Relaxed structures: Fm-3m Ir(100) on Pm-3m BaSnO3(100)

5 cells of Ir(100) on 2 of BaSnO3(100), with [031] along [011]; the film is strained by −3.8% and −3.8% in the plane and +2.8% along its normal. The learned potential PET-MAD placed the film on the substrate, for up to three pairs of terminations. DFT then relaxed up to 6 Å on each side of the interface, with the rest of the substrate held and the rest of the film rigid, and the same atoms of each slab alone.

The interface (Ba10Ir35O30Sn10), relaxed in r2SCAN+rVV10:
85
Lattice="4.1233 4.1233 0 -4.1233 4.1233 0 0 0 46.08" pbc="T T F"
O 2.059 2.06 6.753
O 2.059 6.183 6.753
Ba -4.122 4.122 6.877
Ba 0.001 4.122 6.877
O 0 2.06 8.813
O -2.061 4.122 8.814
O 2.062 4.122 8.814
Sn -2.063 6.183 8.792
O 0 6.183 8.813
Sn 2.061 6.183 8.792
O -2.063 2.062 10.863
O 2.061 2.062 10.863
Ba -0.003 4.12 10.892
Ba 4.121 4.12 10.892
Sn -2.062 2.062 12.926
O 0 2.062 12.926
Sn 2.062 2.062 12.926
O -2.062 4.123 12.926
O 2.062 4.123 12.926
O 0 6.185 12.926
Ba 0 0 14.988
O -2.062 2.062 14.988
O 2.062 2.062 14.988
Ba 0 4.123 14.988
Sn -2.062 2.062 17.049
O 0 2.062 17.049
Sn 2.062 2.062 17.049
O -2.062 4.123 17.049
O 2.062 4.123 17.049
O 0 6.185 17.049
Ba 0 0 19.111
O -2.062 2.062 19.111
O 2.062 2.062 19.111
Ba 0 4.123 19.111
O 0.004 2.022 21.185
Sn -2.061 2.062 21.177
Sn 2.062 2.062 21.17
O -2.021 4.127 21.185
O 2.022 4.12 21.185
O -0.003 6.226 21.185
Ba 0.001 0.001 23.197
Ba 0 4.125 23.198
O -2.061 2.063 23.253
O 2.062 2.063 23.281
Sn -2.061 2.064 25.336
Sn 2.062 2.064 25.326
O -0.042 2.577 25.354
O -2.573 4.083 25.354
O 2.575 4.168 25.354
O 0.043 5.675 25.354
Ir -0.365 2.87 27.548
Ir -2.866 3.761 27.549
Ir 2.867 4.492 27.548
Ir 0.366 5.383 27.549
Ir 2.062 2.065 27.832
Ir -2.061 2.065 29.493
Ir 0.383 1.227 29.565
Ir 1.224 3.744 29.565
Ir -1.223 4.509 29.565
Ir -0.382 7.026 29.565
Ir 2.062 2.065 31.522
Ir -0.41 2.883 31.525
Ir -2.879 3.716 31.525
Ir 2.88 4.538 31.525
Ir 0.412 5.37 31.525
Ir 0.413 1.241 33.513
Ir -2.061 2.066 33.513
Ir 1.238 3.715 33.513
Ir -1.236 4.539 33.513
Ir -0.412 7.013 33.513
Ir 2.063 2.064 35.489
Ir -0.411 2.889 35.489
Ir -2.885 3.713 35.489
Ir 2.887 4.538 35.489
Ir 0.413 5.362 35.489
Ir 0.414 1.238 37.457
Ir -2.06 2.063 37.457
Ir 1.239 3.712 37.457
Ir -1.235 4.537 37.457
Ir -0.41 7.011 37.457
Ir -0.408 2.886 39.363
Ir -2.882 3.71 39.363
Ir 2.89 4.535 39.363
Ir 0.416 5.36 39.363
Ir -2.058 6.184 39.363

The strained slab of Fm-3m Ir(100) alone (Ir35), relaxed in r2SCAN+rVV10:
35
Lattice="4.1233 4.1233 0 -4.1233 4.1233 0 0 0 25.6" pbc="T T F"
Ir 2.065 2.066 6.95
Ir -0.409 2.891 6.95
Ir -2.883 3.716 6.95
Ir 2.89 4.54 6.95
Ir 0.416 5.364 6.95
Ir 0.414 1.243 8.856
Ir -2.06 2.068 8.855
Ir 1.239 3.717 8.856
Ir -1.236 4.542 8.856
Ir -0.411 7.015 8.856
Ir 2.062 2.068 10.825
Ir -0.412 2.893 10.824
Ir -2.886 3.718 10.824
Ir 2.887 4.543 10.825
Ir 0.412 5.367 10.824
Ir 0.412 1.246 12.8
Ir -2.062 2.071 12.8
Ir 1.237 3.72 12.8
Ir -1.237 4.545 12.8
Ir -0.412 7.019 12.8
Ir 2.062 2.069 14.776
Ir -0.412 2.894 14.776
Ir -2.886 3.718 14.776
Ir 2.887 4.543 14.776
Ir 0.413 5.367 14.776
Ir 0.414 1.243 16.744
Ir -2.06 2.068 16.744
Ir 1.238 3.717 16.744
Ir -1.236 4.542 16.744
Ir -0.411 7.016 16.744
Ir 2.065 2.066 18.65
Ir -0.409 2.891 18.65
Ir -2.883 3.716 18.65
Ir 2.89 4.54 18.65
Ir 0.416 5.365 18.65

The interface (Ba10Ir35O30Sn10), relaxed in r2SCAN+rVV10:
85
Lattice="4.1233 4.1233 0 -4.1233 4.1233 0 0 0 48" pbc="T T F"
O -0.001 2.059 7.321
Sn 2.06 2.06 7.34
O -2.059 4.122 7.321
O 2.064 4.122 7.321
O -0.001 6.182 7.321
Sn 2.06 6.184 7.34
Ba -0.002 4.12 9.312
Ba -0.002 8.243 9.312
O -2.062 6.184 9.366
O 2.062 6.184 9.366
O 0.001 2.061 11.422
O -2.059 4.122 11.423
O 2.064 4.122 11.423
Sn -2.061 6.183 11.428
O 0.001 6.184 11.422
Sn 2.062 6.183 11.428
Ba 0 0 13.482
O -2.062 2.062 13.482
O 2.062 2.062 13.482
Ba 0 4.123 13.482
Sn -2.062 2.062 15.544
O 0 2.062 15.544
Sn 2.062 2.062 15.544
O -2.062 4.123 15.544
O 2.062 4.123 15.544
O 0 6.185 15.544
Ba 0 0 17.606
O -2.062 2.062 17.606
O 2.062 2.062 17.606
Ba 0 4.123 17.606
Sn -2.062 2.062 19.667
O 0 2.062 19.667
Sn 2.062 2.062 19.667
O -2.062 4.123 19.667
O 2.062 4.123 19.667
O 0 6.185 19.667
Ba 0 0 21.715
O 2.062 2.062 21.701
Ba 0 4.123 21.715
O -2.062 2.061 21.765
Sn 2.062 2.062 23.739
Sn -2.061 2.062 23.826
O 0.039 2.055 23.802
O 2.055 4.085 23.804
O -2.055 4.163 23.802
O -0.039 6.192 23.803
Ba 0.001 0 25.822
O -2.061 2.063 25.79
Ba 0 4.123 25.822
O 2.061 2.062 26.084
Ir 2.062 2.062 28.011
Ir -0.308 2.839 28.975
Ir -2.835 3.825 28.975
Ir 2.828 4.437 28.975
Ir 0.303 5.424 28.975
Ir -2.065 2.07 30.809
Ir 0.416 1.251 30.889
Ir 1.239 3.712 30.889
Ir -1.246 4.552 30.889
Ir -0.423 7.013 30.889
Ir 2.058 2.07 32.838
Ir -0.421 2.892 32.85
Ir -2.887 3.714 32.85
Ir 2.88 4.55 32.85
Ir 0.415 5.371 32.85
Ir 0.409 1.246 34.822
Ir -2.065 2.07 34.822
Ir 1.234 3.72 34.822
Ir -1.24 4.544 34.822
Ir -0.416 7.018 34.822
Ir 2.058 2.069 36.798
Ir -0.416 2.893 36.798
Ir -2.889 3.718 36.798
Ir 2.883 4.543 36.798
Ir 0.409 5.367 36.798
Ir 0.41 1.243 38.766
Ir -2.064 2.068 38.766
Ir 1.235 3.717 38.766
Ir -1.239 4.542 38.766
Ir -0.414 7.016 38.766
Ir 2.062 2.066 40.672
Ir -0.413 2.891 40.672
Ir -2.886 3.715 40.672
Ir 2.886 4.54 40.672
Ir 0.412 5.364 40.672
